Relaxed structures from a DFT study of these cases:
- an O vacancy with 2 N in place of 2 O beside it near the interface of amorphous Al2O3 on amorphous InGaZn4O7
- an O vacancy near the interface of amorphous Al2O3 on amorphous InGaZn4O7

They can include metastable forms and reference structures, such as a clean host or a free molecule. Learned potentials proposed many of the starting structures, and made any amorphous part.

A periodic cell (Al52Ga11In11N2O152Zn44, charge -2), relaxed in r2SCAN:
272
Lattice="11 0 0 0 11 0 0 0 25.5228" pbc="T T T"
Al 3.654 1.321 0.04
Zn 3.59 4.368 0.063
Zn 0.583 1.299 0.243
O 5.537 3.86 0.15
O 8.587 7.712 0.161
Al 10.716 4.534 0.341
Zn 2.235 6.972 0.426
Zn 5.103 8.602 0.382
Ga 6.672 0.471 0.529
Zn 10.528 7.864 0.461
O 7.05 9.704 0.573
In 7.583 5.769 0.678
O 3.222 8.827 0.788
O 2.994 5.572 1.439
O 6.005 7.169 1.416
Zn 8.617 2.294 1.453
O 3.952 1.849 1.693
O 10.409 1.515 1.807
O 6.869 1.346 2.128
O 7.722 3.961 2.058
O 10.861 4.431 2.117
O 0.87 7.575 2.068
In 7.736 8.41 2.136
In 5.671 3.169 2.3
Zn 4.463 6.488 2.4
O 8.677 6.548 2.534
Zn 1.344 5.649 2.592
Zn 2.351 8.884 2.646
Zn 10.693 10.862 2.798
Ga 3.023 0.938 3.045
O 9.522 9.314 2.965
O 1.651 10.663 2.982
Zn 0.284 2.75 3.177
O 4.843 4.843 3.346
Zn 10.482 7.642 3.526
O 3.774 7.883 3.617
In 8.87 4.796 3.672
O 6.933 9.562 3.653
Zn 6.307 0.589 3.847
O 2.122 2.415 3.772
O 4.39 10.947 3.777
O 5.427 2.449 4.423
Zn 5.203 8.992 4.434
O 1.89 5.465 4.466
Ga 8.627 9.999 4.617
O 10.114 3.328 4.695
In 3.348 3.836 4.703
O 10.244 0.152 4.771
Zn 5.683 5.777 4.848
O 0.912 8.391 4.814
O 9.877 6.338 5.049
Zn 2.572 7.28 5.076
Zn 1 10.347 5.215
O 7.501 5.03 5.31
O 7.631 0.413 5.376
Zn 4.309 0.645 5.64
O 6.304 7.42 5.567
In 0.291 4.819 5.771
Zn 9.374 1.604 5.863
Ga 8.08 6.894 5.949
O 8.872 8.672 5.877
O 2.449 0.317 6.102
O 4.613 4.669 6.101
In 6.404 3.264 6.18
O 4.96 9.807 6.204
In 10.743 8.008 6.578
O 1.804 3.599 6.652
O 3.236 7.741 6.826
Zn 6.589 10.774 6.918
Zn 1.466 1.663 6.983
O 5.385 1.468 7.102
O 8.129 2.459 7.148
Zn 5.313 8.158 7.212
Zn 2.877 9.666 7.296
O 0.502 6.22 7.445
O 0.788 9.584 7.381
O 10.641 1.497 7.539
O 8.565 6.887 7.808
Zn 4.581 5.087 7.982
Zn 2.287 6.822 8.198
O 6.154 4.018 8.258
O 6.625 9.548 8.426
Zn 9.639 2.887 8.469
Ga 1.883 3.84 8.521
O 5.5 6.753 8.526
Zn 4.134 1.234 8.575
Zn 10.933 10.84 8.563
Zn 6.858 2.263 8.72
Zn 7.19 5.639 8.762
O 2.436 2.103 8.868
Zn 10.169 5.763 8.887
O 3.736 10.347 8.927
O 3.017 5.145 9.111
O 8.715 4.503 9.24
In 8.173 8.458 9.293
O 0.31 4.013 9.443
O 9.402 10.132 9.652
O 2.259 7.734 9.845
O 5.599 1.377 9.959
Zn 5.55 10.248 10.041
O 8.465 2.065 10.082
O 0.942 0.001 10.229
O 10.301 7.121 10.28
Zn 5.268 7.352 10.305
O 7.36 6.953 10.605
In 2.666 9.646 10.639
Ga 8.394 0.354 10.72
In 1.929 1.723 10.95
Ga 8.286 3.769 10.904
Ga 0.968 7.266 11.033
Zn 3.339 5.09 11.174
O 4.613 8.902 11.227
O 7.124 10.186 11.232
Ga 5.257 2.465 11.416
O 3.524 3.179 11.375
O 6.531 3.872 11.433
Zn 0.267 4.388 11.412
Zn 10.615 10.007 11.388
O 9.432 4.878 11.845
Zn 8.981 6.932 11.82
O 3.092 0.266 11.89
O 4.763 6.193 11.867
O 1.585 5.769 12.022
O 1.054 8.836 11.984
O 9.456 0.391 12.234
O 0.445 2.612 12.179
Zn 6.516 5.638 12.294
O 9.333 8.633 12.708
O 5.257 1.6 13.026
Zn 4.706 7.922 12.95
Zn 7.729 9.696 13.021
Ga 9.92 1.879 13.192
Al 3.868 0.532 13.415
O 8.373 2.895 13.505
O 7.807 6.103 13.672
Zn 0.007 8.66 13.69
Zn 9.214 4.795 13.824
O 3 7.551 13.836
Al 1.949 6.103 13.906
Zn 1.396 2.75 14.074
Zn 4.228 3.065 14.106
O 6.326 8.363 14.063
O 2.73 4.455 14.161
O 0.287 6.829 14.229
O 2.924 1.606 14.391
O 4.206 10.015 14.352
O 10.985 1.315 14.511
O 10.786 4.063 14.494
O 7.288 10.612 14.679
O 1.28 9.706 14.794
Al 2.861 8.922 14.926
Al 7.518 7.327 14.965
Ga 7.34 2.91 15.062
Al 5.797 9.808 15.242
Al 0.391 0.036 15.575
N 5.483 3.133 15.578
O 9.008 7.74 15.92
Al 2.829 4.575 16.038
O 4.347 5.554 16.017
O 1.876 6.074 15.967
Al 0.253 6.779 15.997
O 9.801 10.319 16.029
Al 8.187 0.011 16.11
O 8.173 1.695 16.13
Al 10.913 3.929 16.203
Al 5.973 4.875 16.249
O 6.632 6.516 16.211
O 1.593 3.288 16.252
O 5.44 0.168 16.564
N 7.735 4.21 16.581
O 3.242 8.387 16.563
O 6.33 8.909 16.699
O 10.366 5.529 16.829
Al 5.124 1.855 16.949
O 1.052 0.552 17.042
Al 9.783 8.876 17.018
O 0.424 8.218 17.054
O 10.132 2.939 17.345
Al 3.565 6.465 17.4
Al 1.784 2.015 17.467
Al 8.743 5.385 17.543
Al 8.243 2.66 17.621
O 3.507 1.622 17.807
Al 6.447 7.461 17.785
Al 2.011 8.657 17.823
O 7.788 10.772 17.847
O 3.11 4.673 17.88
Al 6.094 10.207 17.995
O 6.33 2.458 18.19
O 5.094 6.453 18.409
O 7.83 6.557 18.537
O 2.51 7.19 18.626
O 9.604 9.353 18.718
O 2.349 10.056 18.814
O 1.29 2.84 18.966
O 8.969 1.806 19.077
Al 10.382 3.007 19.137
O 9.155 4.454 19.114
O 5.947 8.767 19.081
Al 9 0.046 19.248
Al 3.433 0.43 19.189
O 5.183 0.159 19.333
Al 2.59 4.133 19.465
Al 5.823 3.069 19.735
O 1.194 5.245 20.042
O 4.026 3.062 20.097
O 6.507 4.672 20.082
Al 8.221 5.578 20.149
Al 5.245 5.903 20.083
O 0.841 8.387 20.14
Al 10.117 8.445 20.102
O 10.775 0.202 20.287
Al 2.096 6.92 20.329
Al 1.299 10.131 20.401
O 9.413 6.935 20.462
O 3.62 5.542 20.619
Al 5.068 8.617 20.596
O 7.828 10.762 20.59
O 2.556 0.415 20.771
Al 6.179 0.314 20.884
O 10.639 2.99 20.949
O 3.353 8.3 20.996
O 5.99 2.043 21.161
O 5.9 7.13 21.19
Al 0.651 4.344 21.432
Al 10.815 1.381 21.68
O 9.598 9.142 21.658
O 5.351 9.958 21.668
Al 4.323 2.595 21.849
O 2.258 3.725 22.04
O 8.409 5.516 22.024
O 1.877 6.585 22.133
Al 9.076 7.253 22.194
Al 8.474 10.443 22.247
O 1.039 10.023 22.358
O 9.298 1.098 22.537
Al 3.336 5.294 22.516
Al 2.426 0.285 22.575
O 4.037 1.112 22.772
O 4.773 4.058 22.793
Al 3.016 8.032 22.764
O 1.142 1.577 22.921
O 6.896 0.282 23.004
O 10.828 4.778 22.951
O 7.678 7.921 22.99
Al 6.024 7.185 23.09
O 4.258 6.789 23.153
Al 8.994 4.546 23.342
O 10.491 7.446 23.265
O 7.595 3.34 23.385
Al 10.683 9.262 23.374
Al 5.124 10.527 23.401
O 3.321 9.805 23.491
Al 7.952 1.625 23.566
Al 0.872 6.312 23.671
Al 1.701 3.219 23.775
O 9.025 9.906 23.902
Al 6.081 4.182 24.002
O 2.318 5.05 24.081
O 5.799 8.826 24.098
O 6.589 5.844 24.192
O 1.986 7.821 24.228
Al 7.747 8.857 24.563
O 3.093 2.711 24.733
Al 2.158 9.543 25.01
O 5.081 0.372 25.091
O 0.446 3.121 25.091
O 9.108 4.689 25.117
O 0.341 9.488 25.081
O 8.039 1.452 25.29
O 0.37 6.105 25.419
O 2.204 0.303 25.458

A periodic cell (Al52Ga11In11N2O152Zn44, charge +4, net moment 2 μB), relaxed in HSE06:
272
Lattice="11 0 0 0 11 0 0 0 25.5228" pbc="T T T"
O 2.281 0.357 0.073
Al 3.724 1.372 0.102
Zn 3.695 4.434 0.094
Zn 0.652 1.374 0.232
O 5.653 3.963 0.196
O 8.632 7.767 0.185
Al 10.796 4.616 0.367
Zn 2.306 7.015 0.394
Zn 10.585 7.95 0.439
Zn 5.161 8.667 0.378
Ga 6.724 0.511 0.522
O 7.051 9.735 0.585
In 7.63 5.818 0.698
O 3.275 8.867 0.782
Zn 8.688 2.329 1.428
O 3.057 5.639 1.45
O 6.074 7.21 1.414
O 10.49 1.578 1.837
O 4.03 1.908 1.752
O 6.934 1.368 2.13
O 7.832 3.987 2.107
O 10.944 4.503 2.148
O 0.918 7.632 2.091
In 7.783 8.445 2.125
In 5.802 3.205 2.287
Zn 4.532 6.545 2.382
Zn 1.422 5.73 2.59
O 8.726 6.598 2.59
Zn 2.417 8.91 2.616
Zn 10.701 10.909 2.782
O 9.558 9.351 2.971
O 1.699 10.693 3.043
Ga 3.086 0.968 3.054
Zn 0.368 2.821 3.173
O 4.95 4.889 3.309
Zn 10.506 7.666 3.507
O 3.818 7.901 3.633
In 8.961 4.835 3.688
O 6.972 9.55 3.66
Zn 6.338 0.609 3.84
O 4.426 10.998 3.841
O 2.197 2.422 3.86
O 5.522 2.52 4.391
Zn 5.275 8.964 4.443
O 1.986 5.441 4.469
In 3.503 3.867 4.559
Ga 8.661 9.963 4.619
O 10.23 3.397 4.718
O 10.284 0.14 4.79
O 0.963 8.367 4.844
Zn 5.77 5.753 4.857
Zn 1.088 10.317 5.043
O 9.973 6.32 5.077
Zn 2.646 7.28 5.087
O 7.584 5.025 5.327
O 7.652 0.36 5.382
O 6.36 7.39 5.598
Zn 4.261 0.519 5.708
In 0.402 4.851 5.757
Zn 9.348 1.514 5.884
O 8.935 8.621 5.865
Ga 8.13 6.864 5.961
O 4.629 4.645 6.077
O 2.389 0.239 6.178
In 6.416 3.248 6.173
O 4.941 9.717 6.223
In 10.793 7.959 6.559
Zn 1.363 1.697 6.718
O 1.736 3.572 6.766
O 3.236 7.632 6.888
Zn 6.574 10.699 6.877
O 5.36 1.412 7.098
O 8.12 2.414 7.123
Zn 5.296 8.062 7.21
Zn 2.834 9.559 7.348
O 10.662 1.437 7.544
O 0.497 6.161 7.479
O 0.841 9.344 7.589
O 8.601 6.835 7.823
Zn 4.566 5.046 7.973
O 6.137 3.951 8.236
Zn 2.253 6.789 8.288
O 6.664 9.521 8.411
Zn 9.621 2.802 8.453
Zn 0.016 10.781 8.5
Zn 4.1 1.155 8.569
Ga 1.859 3.765 8.606
O 5.522 6.687 8.551
Zn 6.806 2.177 8.668
Zn 7.197 5.561 8.727
Zn 10.168 5.701 8.933
O 3.752 10.268 8.949
O 2.587 2.176 9.154
O 8.702 4.407 9.222
O 3.029 5.063 9.176
In 8.147 8.382 9.249
O 0.284 3.951 9.496
O 9.472 9.985 9.598
O 5.586 1.288 9.963
O 8.468 1.903 10.032
O 2.277 7.637 9.981
Zn 5.567 10.165 9.991
O 1.062 10.932 10.184
Zn 5.334 7.271 10.345
O 10.332 6.928 10.459
Ga 8.454 0.195 10.642
O 7.399 6.918 10.584
In 2.724 9.56 10.65
Ga 8.263 3.596 10.834
In 1.95 1.627 11.044
Zn 3.366 4.984 11.183
Ga 1.003 7.135 11.157
Zn 10.76 9.923 11.196
O 7.173 10.049 11.161
O 4.652 8.843 11.257
Ga 5.335 2.289 11.457
O 6.538 3.711 11.454
Zn 0.214 4.289 11.453
Zn 8.93 6.684 11.836
O 3.69 3.103 11.891
O 9.363 4.622 11.87
O 4.769 6.114 11.889
O 3.065 0.18 11.995
O 1.612 5.609 12.099
O 0.939 8.73 12.073
O 9.502 0.049 12.19
O 0.451 2.482 12.215
Zn 6.428 5.431 12.366
Zn 7.638 9.605 12.945
O 5.488 1.194 12.982
Zn 4.718 7.849 12.969
Ga 9.94 1.578 13.093
O 8.257 2.376 13.254
O 9.02 8.204 13.261
Al 3.978 0.288 13.437
O 7.768 5.842 13.654
Zn 10.938 8.513 13.744
Zn 8.851 4.262 13.751
Zn 4.046 3.136 13.925
O 3.029 7.395 13.863
Al 1.939 6 13.961
O 6.445 8.261 14.143
Zn 1.155 2.757 14.199
O 0.334 6.704 14.319
O 4.256 9.745 14.31
O 0.062 1.127 14.425
Ga 6.831 1.722 14.355
O 2.489 4.271 14.355
O 10.495 3.884 14.534
Al 8.021 7.369 14.567
O 7.106 10.719 14.633
O 3.195 1.264 14.7
O 1.274 9.577 14.89
Al 2.846 8.753 14.959
N 5.39 2.631 15.326
Al 5.819 9.561 15.294
Al 0.32 10.898 15.601
O 8.075 1.702 15.861
O 9.227 7.527 15.944
O 9.664 10.189 15.944
Al 4.25 1.299 16.148
O 1.978 6.121 16.062
O 6.795 6.473 16.062
Al 0.281 6.781 16.088
Al 8.124 10.984 16.089
Al 10.568 3.925 16.226
Al 2.591 4.479 16.233
O 4.343 5.102 16.167
N 7.021 5.277 16.222
O 1.238 3.238 16.377
Al 5.635 3.976 16.517
O 5.184 10.856 16.536
O 3.329 8.309 16.596
O 6.75 8.965 16.773
O 10.565 5.51 17.04
Al 9.783 8.804 17.032
O 0.636 0.593 17.118
O 9.024 3.683 17.056
O 0.458 8.248 17.132
Al 3.549 6.386 17.427
Al 8.023 2.262 17.542
Al 1.506 1.959 17.592
O 3.255 1.535 17.652
O 7.674 0.241 17.839
Al 9.035 5.278 17.882
Al 6.551 7.561 17.95
Al 2.074 8.635 17.866
O 6.388 3.068 17.965
O 2.952 4.652 17.993
Al 6.088 10.337 18.031
O 5.145 6.514 18.36
O 7.881 6.47 18.485
O 2.547 7.18 18.683
O 9.461 9.419 18.672
O 2.369 10.105 18.766
O 9.188 1.884 18.868
O 1.065 2.888 19.009
O 5.928 8.881 19.073
Al 3.448 0.489 19.167
Al 9.133 0.144 19.3
O 5.214 0.343 19.293
Al 10.34 3.06 19.529
O 9.319 4.539 19.48
Al 2.552 4.202 19.619
Al 5.803 3.231 19.655
O 4.014 3.093 20.049
O 6.503 4.796 20.142
Al 5.23 6.01 20.091
O 0.807 8.461 20.125
Al 10.068 8.557 20.101
O 10.772 0.258 20.236
O 1.156 5.27 20.163
Al 8.189 5.647 20.328
Al 2.075 6.968 20.376
Al 1.301 10.197 20.36
O 9.267 7.099 20.471
O 3.627 5.586 20.629
Al 5.058 8.712 20.622
O 7.878 10.924 20.558
O 2.543 0.489 20.725
Al 6.223 0.452 20.916
O 6.068 2.197 21.044
O 3.345 8.39 21.009
O 10.711 2.928 21.229
O 5.915 7.236 21.164
Al 0.677 4.373 21.583
O 5.38 10.068 21.633
O 9.597 9.249 21.664
Al 4.411 2.693 21.825
Al 10.965 1.238 21.86
O 2.324 3.787 22.065
O 8.467 5.623 22.124
O 1.921 6.657 22.166
Al 9.103 7.369 22.235
O 0.925 10.309 22.313
Al 8.469 10.517 22.257
Al 2.513 0.383 22.549
O 9.37 1.098 22.592
Al 3.385 5.358 22.554
O 4.136 1.184 22.684
O 4.84 4.13 22.799
Al 3.064 8.09 22.784
O 6.916 0.413 22.933
O 10.859 4.902 23.039
O 7.689 8.01 23.005
O 1.292 1.647 23.052
O 4.306 6.857 23.146
Al 6.058 7.261 23.105
O 10.539 7.575 23.266
O 7.67 3.412 23.415
Al 9.048 4.631 23.423
Al 10.679 9.39 23.397
Al 5.159 10.619 23.387
O 3.299 9.919 23.461
Al 8.023 1.694 23.575
Al 0.898 6.412 23.688
Al 1.828 3.279 23.85
O 9.012 9.973 23.924
Al 6.149 4.256 24.016
O 2.395 5.115 24.114
O 5.8 8.92 24.074
O 6.634 5.923 24.21
O 2.023 7.921 24.229
Al 7.771 8.905 24.587
O 3.225 2.768 24.776
Al 2.201 9.633 25.032
O 5.135 0.449 25.079
O 0.55 3.209 25.141
O 0.383 9.604 25.074
O 9.163 4.741 25.194
O 8.086 1.486 25.291
O 0.425 6.196 25.435

A periodic cell (Al52Ga11In11N2O152Zn44, charge +3, net moment 1 μB), relaxed in HSE06:
272
Lattice="11 0 0 0 11 0 0 0 25.5228" pbc="T T T"
O 2.287 0.357 0.054
Al 3.729 1.374 0.08
Zn 3.682 4.432 0.061
Zn 0.653 1.367 0.218
O 5.641 3.959 0.177
O 8.641 7.769 0.181
Al 10.803 4.606 0.333
Zn 2.32 7.023 0.397
Zn 10.599 7.944 0.402
Zn 5.176 8.665 0.363
Ga 6.736 0.517 0.515
O 7.075 9.744 0.58
In 7.644 5.828 0.674
O 3.293 8.873 0.788
Zn 8.697 2.337 1.424
O 3.068 5.634 1.441
O 6.087 7.212 1.412
O 4.036 1.905 1.735
O 10.498 1.575 1.832
O 6.941 1.376 2.126
O 7.834 4.002 2.09
O 10.955 4.492 2.114
O 0.93 7.63 2.085
In 7.794 8.453 2.12
In 5.802 3.212 2.271
Zn 4.538 6.548 2.374
Zn 1.423 5.723 2.573
O 8.748 6.609 2.59
Zn 2.419 8.914 2.619
Zn 10.714 10.915 2.797
Ga 3.091 0.971 3.045
O 9.561 9.362 2.979
O 1.705 10.696 3.057
Zn 0.373 2.828 3.163
O 4.955 4.894 3.306
Zn 10.511 7.669 3.493
O 3.824 7.898 3.637
In 8.955 4.844 3.684
O 6.974 9.55 3.659
O 4.431 0.009 3.842
Zn 6.343 0.618 3.839
O 2.207 2.437 3.832
O 5.537 2.528 4.385
In 3.502 3.873 4.548
O 1.981 5.444 4.464
Zn 5.281 8.961 4.451
Ga 8.659 9.965 4.625
O 10.228 3.413 4.697
O 10.279 0.145 4.803
O 0.962 8.37 4.836
Zn 5.764 5.754 4.864
O 9.974 6.323 5.085
Zn 2.642 7.284 5.089
Zn 1.077 10.323 5.088
O 7.58 5.031 5.326
O 7.648 0.359 5.392
O 6.349 7.391 5.612
Zn 4.263 0.521 5.708
In 0.396 4.85 5.759
Zn 9.351 1.504 5.916
O 8.928 8.621 5.869
Ga 8.121 6.866 5.976
O 4.619 4.643 6.078
O 2.397 0.259 6.194
In 6.415 3.246 6.179
O 4.938 9.717 6.229
In 10.79 7.948 6.55
Zn 1.385 1.688 6.834
O 1.714 3.58 6.78
O 3.218 7.64 6.898
Zn 6.569 10.7 6.89
O 5.359 1.414 7.099
O 8.122 2.424 7.136
Zn 5.297 8.07 7.235
Zn 2.826 9.567 7.357
O 0.485 6.162 7.494
O 0.815 9.392 7.527
O 10.646 1.442 7.581
O 8.593 6.836 7.832
Zn 4.558 5.048 7.978
O 6.132 3.958 8.235
Zn 2.244 6.798 8.307
O 6.665 9.509 8.415
Zn 9.607 2.811 8.496
Zn 10.984 10.769 8.527
Zn 4.097 1.154 8.571
Ga 1.834 3.793 8.619
O 5.499 6.685 8.567
Zn 6.808 2.193 8.692
Zn 7.187 5.573 8.759
Zn 10.147 5.708 8.962
O 3.748 10.266 8.958
O 2.546 2.166 9.104
O 3.019 5.075 9.183
O 8.68 4.409 9.269
In 8.172 8.398 9.273
O 0.266 3.966 9.524
O 9.463 10.016 9.635
O 5.571 1.285 9.962
O 2.197 7.668 9.986
Zn 5.566 10.149 10
O 8.436 1.917 10.065
O 1.069 10.927 10.182
Zn 5.369 7.248 10.386
O 10.272 6.957 10.471
O 7.393 6.943 10.575
Ga 8.444 0.214 10.704
In 2.721 9.559 10.669
Ga 8.241 3.606 10.893
In 1.942 1.641 11.028
Zn 3.327 4.996 11.203
Ga 0.94 7.159 11.185
O 7.166 10.042 11.177
O 4.638 8.824 11.264
Zn 10.77 9.99 11.262
Ga 5.311 2.283 11.459
O 6.501 3.713 11.47
Zn 0.189 4.293 11.507
O 3.662 3.101 11.861
O 9.333 4.661 11.915
O 4.756 6.091 11.911
Zn 8.872 6.694 11.881
O 3.041 0.191 12.002
O 1.581 5.624 12.092
O 0.875 8.733 12.126
O 9.508 0.102 12.223
O 0.463 2.483 12.215
Zn 6.339 5.343 12.525
O 5.457 1.208 12.985
Zn 4.681 7.824 12.99
Zn 7.56 9.524 12.963
Ga 9.947 1.63 13.162
O 8.244 2.395 13.257
O 8.903 8.127 13.338
Al 3.947 0.321 13.448
Zn 8.853 4.277 13.813
O 7.672 5.764 13.778
O 2.976 7.407 13.841
Zn 10.832 8.48 13.784
Zn 4.086 3.185 13.922
Al 1.902 6.001 13.982
Zn 1.253 2.672 14.218
O 6.335 8.216 14.179
O 2.51 4.28 14.325
O 0.272 6.662 14.292
O 4.188 9.777 14.316
O 0.112 1.072 14.409
Ga 6.842 1.7 14.367
O 10.501 3.746 14.49
O 7.048 10.684 14.564
O 3.2 1.331 14.709
Al 7.89 7.293 14.726
O 1.214 9.541 14.922
Al 2.797 8.75 14.954
N 5.429 2.694 15.314
Al 5.755 9.579 15.268
Al 0.272 10.875 15.63
O 8.019 1.553 15.865
O 1.931 6.107 16.014
O 9.268 7.519 15.964
O 9.632 10.165 15.981
O 4.37 5.137 16.143
Al 0.206 6.756 16.074
Al 8.007 10.814 16.121
Al 4.282 1.372 16.156
Al 10.596 3.859 16.191
Al 2.62 4.498 16.209
O 6.814 6.566 16.19
O 1.291 3.224 16.343
Al 5.756 4.087 16.478
N 7.231 5.307 16.495
O 5.184 10.892 16.529
O 3.339 8.301 16.575
O 6.869 9.106 16.708
O 10.473 5.449 16.948
O 9.119 3.494 17.038
O 0.628 0.6 17.125
Al 9.798 8.784 17.07
O 0.463 8.206 17.155
Al 3.606 6.388 17.42
Al 8.041 2.158 17.54
Al 1.516 1.962 17.583
O 3.264 1.544 17.654
Al 8.835 5.234 17.675
O 7.675 0.241 17.903
O 6.424 3.038 17.947
Al 6.589 7.539 17.856
Al 2.081 8.618 17.859
O 2.972 4.664 17.968
Al 6.084 10.368 18.035
O 5.171 6.513 18.358
O 7.92 6.576 18.565
O 2.595 7.178 18.668
O 9.497 9.425 18.704
O 2.386 10.098 18.751
O 9.187 1.856 18.926
O 1.059 2.913 18.98
O 5.902 8.874 18.984
Al 3.453 0.483 19.15
Al 9.152 0.132 19.329
O 5.215 0.342 19.303
O 9.251 4.557 19.335
Al 10.304 3.134 19.428
Al 5.841 3.235 19.625
Al 2.57 4.211 19.593
O 4.038 3.102 20.037
O 6.521 4.798 20.122
O 1.18 5.299 20.123
Al 5.263 6.015 20.074
O 0.852 8.454 20.095
Al 10.12 8.545 20.108
Al 8.235 5.696 20.242
O 10.811 0.254 20.287
Al 2.103 6.975 20.354
Al 1.345 10.175 20.385
O 9.404 7.062 20.505
O 3.652 5.594 20.621
Al 5.076 8.719 20.571
O 7.896 10.892 20.583
O 2.571 0.486 20.712
Al 6.245 0.446 20.912
O 6.094 2.193 21.027
O 3.367 8.4 20.991
O 5.935 7.258 21.144
O 10.661 3.016 21.156
Al 0.667 4.425 21.538
O 5.406 10.056 21.619
O 9.649 9.249 21.673
Al 10.927 1.357 21.782
Al 4.451 2.68 21.795
O 2.296 3.805 22.037
O 8.455 5.62 22.085
O 1.931 6.667 22.15
Al 9.136 7.347 22.237
O 1.06 10.16 22.322
Al 8.505 10.512 22.263
Al 2.525 0.359 22.527
Al 3.394 5.363 22.525
O 9.379 1.123 22.582
O 4.146 1.183 22.671
O 4.837 4.12 22.788
Al 3.074 8.105 22.763
O 6.932 0.407 22.941
O 1.272 1.627 22.976
O 10.861 4.915 23.018
O 7.721 8.011 22.992
O 4.321 6.864 23.125
Al 6.077 7.269 23.073
O 10.552 7.563 23.296
O 7.665 3.414 23.407
Al 9.042 4.638 23.385
Al 10.727 9.376 23.373
Al 5.18 10.612 23.376
O 3.359 9.914 23.477
Al 8.026 1.7 23.568
Al 0.924 6.407 23.681
Al 1.819 3.272 23.798
O 9.049 9.976 23.923
Al 6.147 4.262 24
O 2.402 5.112 24.092
O 5.838 8.918 24.072
O 6.639 5.927 24.197
O 2.054 7.914 24.228
Al 7.793 8.911 24.573
O 3.202 2.758 24.752
Al 2.226 9.629 25.018
O 5.149 0.456 25.072
O 0.536 3.191 25.093
O 0.407 9.597 25.069
O 9.17 4.751 25.163
O 8.098 1.496 25.286
O 0.449 6.186 25.43
